Relaxed structures from a DFT study of CH3C(N)NC adsorbed on Ir(111)

They can include metastable forms and reference structures, such as a clean host or a free molecule. Learned potentials proposed many of the starting structures, and made any amorphous part.

A slab (C3H3Ir96N2), relaxed in rev-vdW-DF2 with the first 64 atoms held:
104
Lattice="10.9144 0 0 -5.4572 9.4522 0 0 0 30" pbc="T T F"
Ir 1.364 0.788 6
Ir 4.093 0.788 6
Ir 6.822 0.788 6
Ir 9.55 0.788 6
Ir 0 3.151 6
Ir 2.729 3.151 6
Ir 5.457 3.151 6
Ir 8.186 3.151 6
Ir -1.364 5.514 6
Ir 1.364 5.514 6
Ir 4.093 5.514 6
Ir 6.822 5.514 6
Ir -2.729 7.877 6
Ir 0 7.877 6
Ir 2.729 7.877 6
Ir 5.457 7.877 6
Ir 0 0 8.228
Ir 2.729 0 8.228
Ir 5.457 0 8.228
Ir 8.186 0 8.228
Ir -1.364 2.363 8.228
Ir 1.364 2.363 8.228
Ir 4.093 2.363 8.228
Ir 6.822 2.363 8.228
Ir -2.729 4.726 8.228
Ir 0 4.726 8.228
Ir 2.729 4.726 8.228
Ir 5.457 4.726 8.228
Ir -4.093 7.089 8.228
Ir -1.364 7.089 8.228
Ir 1.364 7.089 8.228
Ir 4.093 7.089 8.228
Ir 0 1.575 10.456
Ir 2.729 1.575 10.456
Ir 5.457 1.575 10.456
Ir 8.186 1.575 10.456
Ir -1.364 3.938 10.456
Ir 1.364 3.938 10.456
Ir 4.093 3.938 10.456
Ir 6.822 3.938 10.456
Ir -2.729 6.301 10.456
Ir 0 6.301 10.456
Ir 2.729 6.301 10.456
Ir 5.457 6.301 10.456
Ir -4.093 8.665 10.456
Ir -1.364 8.665 10.456
Ir 1.364 8.665 10.456
Ir 4.093 8.665 10.456
Ir 1.364 0.788 12.684
Ir 4.093 0.788 12.684
Ir 6.822 0.788 12.684
Ir 9.55 0.788 12.684
Ir 0 3.151 12.684
Ir 2.729 3.151 12.684
Ir 5.457 3.151 12.684
Ir 8.186 3.151 12.684
Ir -1.364 5.514 12.684
Ir 1.364 5.514 12.684
Ir 4.093 5.514 12.684
Ir 6.822 5.514 12.684
Ir -2.729 7.877 12.684
Ir 0 7.877 12.684
Ir 2.729 7.877 12.684
Ir 5.457 7.877 12.684
Ir 0.004 0.002 14.904
Ir 2.731 0.004 14.899
Ir 5.455 0.004 14.895
Ir 8.19 0.005 14.892
Ir -1.355 2.383 14.916
Ir 1.375 2.366 14.895
Ir 4.106 2.379 14.918
Ir 6.824 2.363 14.892
Ir -2.722 4.731 14.857
Ir -0.006 4.715 14.925
Ir 2.741 4.723 14.918
Ir 5.455 4.727 14.882
Ir -1.363 7.08 14.905
Ir 1.365 7.079 14.896
Ir 4.091 7.08 14.881
Ir 6.829 7.071 14.932
Ir 5.472 1.531 17.074
Ir 8.204 1.528 17.068
Ir 0.019 1.573 17.09
Ir 2.75 1.583 17.09
Ir 1.389 3.924 17.1
Ir 6.87 3.892 17.077
Ir -2.692 6.345 17.142
Ir 0.039 6.317 17.082
Ir 2.71 6.324 17.081
Ir 5.437 6.366 17.134
Ir -4.085 8.691 17.089
Ir -1.358 8.662 17.076
Ir 1.375 8.662 17.08
Ir 4.106 8.658 17.08
Ir -1.321 3.919 17.224
Ir 4.093 3.929 17.245
C 5.56 4.747 18.416
N 8.088 4.708 18.459
N 6.1 4.92 19.652
C 7.418 4.932 19.682
H -1.971 6.013 20.7
C -2.694 5.207 20.899
H -2.113 4.312 21.172
H 7.566 5.487 21.73

A slab (C3H3Ir96N2), relaxed in rev-vdW-DF2 with the first 64 atoms held:
104
Lattice="10.9144 0 0 -5.4572 9.4522 0 0 0 30" pbc="T T F"
Ir 1.364 0.788 6
Ir 4.093 0.788 6
Ir 6.822 0.788 6
Ir 9.55 0.788 6
Ir 0 3.151 6
Ir 2.729 3.151 6
Ir 5.457 3.151 6
Ir 8.186 3.151 6
Ir -1.364 5.514 6
Ir 1.364 5.514 6
Ir 4.093 5.514 6
Ir 6.822 5.514 6
Ir -2.729 7.877 6
Ir 0 7.877 6
Ir 2.729 7.877 6
Ir 5.457 7.877 6
Ir 0 0 8.228
Ir 2.729 0 8.228
Ir 5.457 0 8.228
Ir 8.186 0 8.228
Ir -1.364 2.363 8.228
Ir 1.364 2.363 8.228
Ir 4.093 2.363 8.228
Ir 6.822 2.363 8.228
Ir -2.729 4.726 8.228
Ir 0 4.726 8.228
Ir 2.729 4.726 8.228
Ir 5.457 4.726 8.228
Ir -4.093 7.089 8.228
Ir -1.364 7.089 8.228
Ir 1.364 7.089 8.228
Ir 4.093 7.089 8.228
Ir 0 1.575 10.456
Ir 2.729 1.575 10.456
Ir 5.457 1.575 10.456
Ir 8.186 1.575 10.456
Ir -1.364 3.938 10.456
Ir 1.364 3.938 10.456
Ir 4.093 3.938 10.456
Ir 6.822 3.938 10.456
Ir -2.729 6.301 10.456
Ir 0 6.301 10.456
Ir 2.729 6.301 10.456
Ir 5.457 6.301 10.456
Ir -4.093 8.665 10.456
Ir -1.364 8.665 10.456
Ir 1.364 8.665 10.456
Ir 4.093 8.665 10.456
Ir 1.364 0.788 12.684
Ir 4.093 0.788 12.684
Ir 6.822 0.788 12.684
Ir 9.55 0.788 12.684
Ir 0 3.151 12.684
Ir 2.729 3.151 12.684
Ir 5.457 3.151 12.684
Ir 8.186 3.151 12.684
Ir -1.364 5.514 12.684
Ir 1.364 5.514 12.684
Ir 4.093 5.514 12.684
Ir 6.822 5.514 12.684
Ir -2.729 7.877 12.684
Ir 0 7.877 12.684
Ir 2.729 7.877 12.684
Ir 5.457 7.877 12.684
Ir 2.727 0.028 14.947
Ir 4.097 2.349 14.868
Ir -1.357 2.363 14.893
Ir 1.375 2.368 14.904
Ir 6.822 2.363 14.898
Ir -2.729 4.733 14.898
Ir 0.018 4.723 14.919
Ir 2.738 4.725 14.877
Ir 5.46 4.729 14.906
Ir -1.374 7.091 14.904
Ir 1.355 7.086 14.884
Ir 4.094 7.076 14.911
Ir 6.809 7.084 14.906
Ir -5.451 9.445 14.908
Ir -0.004 9.445 14.901
Ir 2.733 9.442 14.896
Ir 5.505 1.542 17.072
Ir -0.024 1.555 17.084
Ir 8.198 1.568 17.077
Ir -1.354 3.936 17.078
Ir 4.148 3.898 17.106
Ir 6.87 3.909 17.078
Ir -2.739 6.293 17.085
Ir 0.008 6.3 17.076
Ir -4.093 8.647 17.09
Ir 1.372 8.647 17.078
Ir -1.356 8.653 17.088
Ir 4.101 8.693 17.09
Ir 2.742 1.54 17.204
Ir 1.318 3.939 17.151
Ir 2.722 6.352 17.153
Ir 5.468 6.279 17.266
N 2.81 3.221 18.464
C 4.018 5.459 18.473
C 2.941 3.896 19.694
N 3.598 5.038 19.69
H 1.226 3.165 20.721
C 2.302 3.315 20.902
H 2.733 2.324 21.114
H 2.446 3.975 21.763

A slab (C3H3Ir96N2), relaxed in rev-vdW-DF2 with the first 64 atoms held:
104
Lattice="10.9144 0 0 -5.4572 9.4522 0 0 0 30" pbc="T T F"
Ir 1.364 0.788 6
Ir 4.093 0.788 6
Ir 6.822 0.788 6
Ir 9.55 0.788 6
Ir 0 3.151 6
Ir 2.729 3.151 6
Ir 5.457 3.151 6
Ir 8.186 3.151 6
Ir -1.364 5.514 6
Ir 1.364 5.514 6
Ir 4.093 5.514 6
Ir 6.822 5.514 6
Ir -2.729 7.877 6
Ir 0 7.877 6
Ir 2.729 7.877 6
Ir 5.457 7.877 6
Ir 0 0 8.228
Ir 2.729 0 8.228
Ir 5.457 0 8.228
Ir 8.186 0 8.228
Ir -1.364 2.363 8.228
Ir 1.364 2.363 8.228
Ir 4.093 2.363 8.228
Ir 6.822 2.363 8.228
Ir -2.729 4.726 8.228
Ir 0 4.726 8.228
Ir 2.729 4.726 8.228
Ir 5.457 4.726 8.228
Ir -4.093 7.089 8.228
Ir -1.364 7.089 8.228
Ir 1.364 7.089 8.228
Ir 4.093 7.089 8.228
Ir 0 1.575 10.456
Ir 2.729 1.575 10.456
Ir 5.457 1.575 10.456
Ir 8.186 1.575 10.456
Ir -1.364 3.938 10.456
Ir 1.364 3.938 10.456
Ir 4.093 3.938 10.456
Ir 6.822 3.938 10.456
Ir -2.729 6.301 10.456
Ir 0 6.301 10.456
Ir 2.729 6.301 10.456
Ir 5.457 6.301 10.456
Ir -4.093 8.665 10.456
Ir -1.364 8.665 10.456
Ir 1.364 8.665 10.456
Ir 4.093 8.665 10.456
Ir 1.364 0.788 12.684
Ir 4.093 0.788 12.684
Ir 6.822 0.788 12.684
Ir 9.55 0.788 12.684
Ir 0 3.151 12.684
Ir 2.729 3.151 12.684
Ir 5.457 3.151 12.684
Ir 8.186 3.151 12.684
Ir -1.364 5.514 12.684
Ir 1.364 5.514 12.684
Ir 4.093 5.514 12.684
Ir 6.822 5.514 12.684
Ir -2.729 7.877 12.684
Ir 0 7.877 12.684
Ir 2.729 7.877 12.684
Ir 5.457 7.877 12.684
Ir 2.733 0.001 14.898
Ir 10.907 -0.001 14.897
Ir 1.369 2.387 14.926
Ir 4.096 2.357 14.905
Ir 6.825 2.352 14.893
Ir 9.551 2.357 14.899
Ir -2.726 4.726 14.893
Ir 0.014 4.72 14.891
Ir 2.732 4.726 14.887
Ir 5.459 4.727 14.894
Ir -1.339 7.081 14.922
Ir 1.374 7.093 14.907
Ir 4.072 7.083 14.916
Ir 6.818 7.092 14.893
Ir 0.017 9.44 14.918
Ir 2.715 9.441 14.918
Ir 0.006 1.571 17.079
Ir 2.731 1.566 17.083
Ir 5.456 1.59 17.084
Ir 8.2 1.587 17.077
Ir -1.394 3.922 17.079
Ir 4.145 3.912 17.075
Ir 6.831 3.936 17.079
Ir -2.752 6.298 17.077
Ir -0.086 6.291 17.105
Ir 2.785 6.281 17.134
Ir 5.464 6.298 17.077
Ir -4.089 8.662 17.077
Ir -1.39 8.665 17.078
Ir 4.128 8.659 17.075
Ir 1.37 3.884 17.176
Ir 1.367 8.713 17.32
N 1.494 5.456 18.476
C 1.358 8.069 19.02
C 0.955 5.935 19.603
N 1.202 7.262 19.952
H -0.01 4.101 20.114
C 0.227 5.071 20.569
H -0.692 5.568 20.909
H 0.867 4.913 21.453

A slab (C3H3Ir96N2), relaxed in rev-vdW-DF2 with the first 64 atoms held:
104
Lattice="10.9144 0 0 -5.4572 9.4522 0 0 0 30" pbc="T T F"
Ir 1.364 0.788 6
Ir 4.093 0.788 6
Ir 6.822 0.788 6
Ir 9.55 0.788 6
Ir 0 3.151 6
Ir 2.729 3.151 6
Ir 5.457 3.151 6
Ir 8.186 3.151 6
Ir -1.364 5.514 6
Ir 1.364 5.514 6
Ir 4.093 5.514 6
Ir 6.822 5.514 6
Ir -2.729 7.877 6
Ir 0 7.877 6
Ir 2.729 7.877 6
Ir 5.457 7.877 6
Ir 0 0 8.228
Ir 2.729 0 8.228
Ir 5.457 0 8.228
Ir 8.186 0 8.228
Ir -1.364 2.363 8.228
Ir 1.364 2.363 8.228
Ir 4.093 2.363 8.228
Ir 6.822 2.363 8.228
Ir -2.729 4.726 8.228
Ir 0 4.726 8.228
Ir 2.729 4.726 8.228
Ir 5.457 4.726 8.228
Ir -4.093 7.089 8.228
Ir -1.364 7.089 8.228
Ir 1.364 7.089 8.228
Ir 4.093 7.089 8.228
Ir 0 1.575 10.456
Ir 2.729 1.575 10.456
Ir 5.457 1.575 10.456
Ir 8.186 1.575 10.456
Ir -1.364 3.938 10.456
Ir 1.364 3.938 10.456
Ir 4.093 3.938 10.456
Ir 6.822 3.938 10.456
Ir -2.729 6.301 10.456
Ir 0 6.301 10.456
Ir 2.729 6.301 10.456
Ir 5.457 6.301 10.456
Ir -4.093 8.665 10.456
Ir -1.364 8.665 10.456
Ir 1.364 8.665 10.456
Ir 4.093 8.665 10.456
Ir 1.364 0.788 12.684
Ir 4.093 0.788 12.684
Ir 6.822 0.788 12.684
Ir 9.55 0.788 12.684
Ir 0 3.151 12.684
Ir 2.729 3.151 12.684
Ir 5.457 3.151 12.684
Ir 8.186 3.151 12.684
Ir -1.364 5.514 12.684
Ir 1.364 5.514 12.684
Ir 4.093 5.514 12.684
Ir 6.822 5.514 12.684
Ir -2.729 7.877 12.684
Ir 0 7.877 12.684
Ir 2.729 7.877 12.684
Ir 5.457 7.877 12.684
Ir 0.008 -0.001 14.891
Ir -1.362 2.364 14.894
Ir 1.367 2.368 14.884
Ir 4.096 2.359 14.883
Ir 6.822 2.365 14.884
Ir -2.725 4.732 14.89
Ir 0.001 4.732 14.892
Ir 2.739 4.714 14.906
Ir 5.453 4.709 14.913
Ir -4.09 7.087 14.899
Ir -1.359 7.105 14.923
Ir 1.367 7.087 14.902
Ir 4.096 7.08 14.895
Ir -2.698 9.439 14.933
Ir -0.02 9.436 14.927
Ir 2.73 9.451 14.891
Ir -0.001 1.572 17.075
Ir 2.659 1.574 17.096
Ir 5.55 1.561 17.095
Ir 8.209 1.575 17.076
Ir -1.355 3.94 17.077
Ir 1.334 3.958 17.072
Ir 6.872 3.952 17.08
Ir -2.734 6.298 17.076
Ir 0.021 6.291 17.08
Ir 2.752 6.286 17.089
Ir 5.457 6.286 17.084
Ir -4.117 8.654 17.078
Ir 1.412 8.65 17.075
Ir 4.106 8.654 17.076
Ir 4.104 3.944 17.215
Ir -1.351 8.674 17.323
C 4.108 2.264 18.414
N -1.349 8.986 19.174
N 4.106 1.853 19.64
C 4.111 0.522 20.017
C 4.116 0.249 21.492
H -1.333 8.623 21.683
H 3.225 0.699 21.955
H 5.001 0.713 21.951

A slab (C3H3Ir96N2), relaxed in rev-vdW-DF2 with the first 64 atoms held:
104
Lattice="10.9144 0 0 -5.4572 9.4522 0 0 0 30" pbc="T T F"
Ir 1.364 0.788 6
Ir 4.093 0.788 6
Ir 6.822 0.788 6
Ir 9.55 0.788 6
Ir 0 3.151 6
Ir 2.729 3.151 6
Ir 5.457 3.151 6
Ir 8.186 3.151 6
Ir -1.364 5.514 6
Ir 1.364 5.514 6
Ir 4.093 5.514 6
Ir 6.822 5.514 6
Ir -2.729 7.877 6
Ir 0 7.877 6
Ir 2.729 7.877 6
Ir 5.457 7.877 6
Ir 0 0 8.228
Ir 2.729 0 8.228
Ir 5.457 0 8.228
Ir 8.186 0 8.228
Ir -1.364 2.363 8.228
Ir 1.364 2.363 8.228
Ir 4.093 2.363 8.228
Ir 6.822 2.363 8.228
Ir -2.729 4.726 8.228
Ir 0 4.726 8.228
Ir 2.729 4.726 8.228
Ir 5.457 4.726 8.228
Ir -4.093 7.089 8.228
Ir -1.364 7.089 8.228
Ir 1.364 7.089 8.228
Ir 4.093 7.089 8.228
Ir 0 1.575 10.456
Ir 2.729 1.575 10.456
Ir 5.457 1.575 10.456
Ir 8.186 1.575 10.456
Ir -1.364 3.938 10.456
Ir 1.364 3.938 10.456
Ir 4.093 3.938 10.456
Ir 6.822 3.938 10.456
Ir -2.729 6.301 10.456
Ir 0 6.301 10.456
Ir 2.729 6.301 10.456
Ir 5.457 6.301 10.456
Ir -4.093 8.665 10.456
Ir -1.364 8.665 10.456
Ir 1.364 8.665 10.456
Ir 4.093 8.665 10.456
Ir 1.364 0.788 12.684
Ir 4.093 0.788 12.684
Ir 6.822 0.788 12.684
Ir 9.55 0.788 12.684
Ir 0 3.151 12.684
Ir 2.729 3.151 12.684
Ir 5.457 3.151 12.684
Ir 8.186 3.151 12.684
Ir -1.364 5.514 12.684
Ir 1.364 5.514 12.684
Ir 4.093 5.514 12.684
Ir 6.822 5.514 12.684
Ir -2.729 7.877 12.684
Ir 0 7.877 12.684
Ir 2.729 7.877 12.684
Ir 5.457 7.877 12.684
Ir 0.001 -0.001 14.892
Ir -1.365 2.364 14.884
Ir 1.366 2.365 14.895
Ir 4.106 2.354 14.92
Ir 6.831 2.36 14.885
Ir 0.002 4.729 14.89
Ir 2.731 4.73 14.888
Ir 5.467 4.715 14.903
Ir 8.186 4.711 14.904
Ir -1.362 7.089 14.898
Ir 1.368 7.108 14.915
Ir 4.094 7.091 14.904
Ir 6.824 7.082 14.893
Ir -2.723 9.45 14.891
Ir 2.711 9.449 14.933
Ir 0.02 9.45 14.935
Ir 8.292 1.55 17.129
Ir 0.021 1.575 17.082
Ir 2.703 1.569 17.077
Ir 5.371 1.582 17.12
Ir 1.374 3.942 17.076
Ir -1.313 3.959 17.076
Ir 4.061 3.961 17.073
Ir -2.729 6.287 17.081
Ir -0.004 6.293 17.07
Ir 2.742 6.295 17.076
Ir 5.474 6.292 17.085
Ir -1.393 8.645 17.074
Ir -4.082 8.652 17.077
Ir 4.141 8.65 17.082
Ir 6.831 3.972 17.187
Ir 1.381 8.644 17.249
C 6.919 2.321 18.37
N 1.27 8.941 19.14
N 6.15 1.788 19.296
C 6.442 0.498 19.864
C 6.327 0.435 21.353
H 5.31 0.728 21.654
H 1.087 8.875 21.71
H 7.024 1.152 21.815
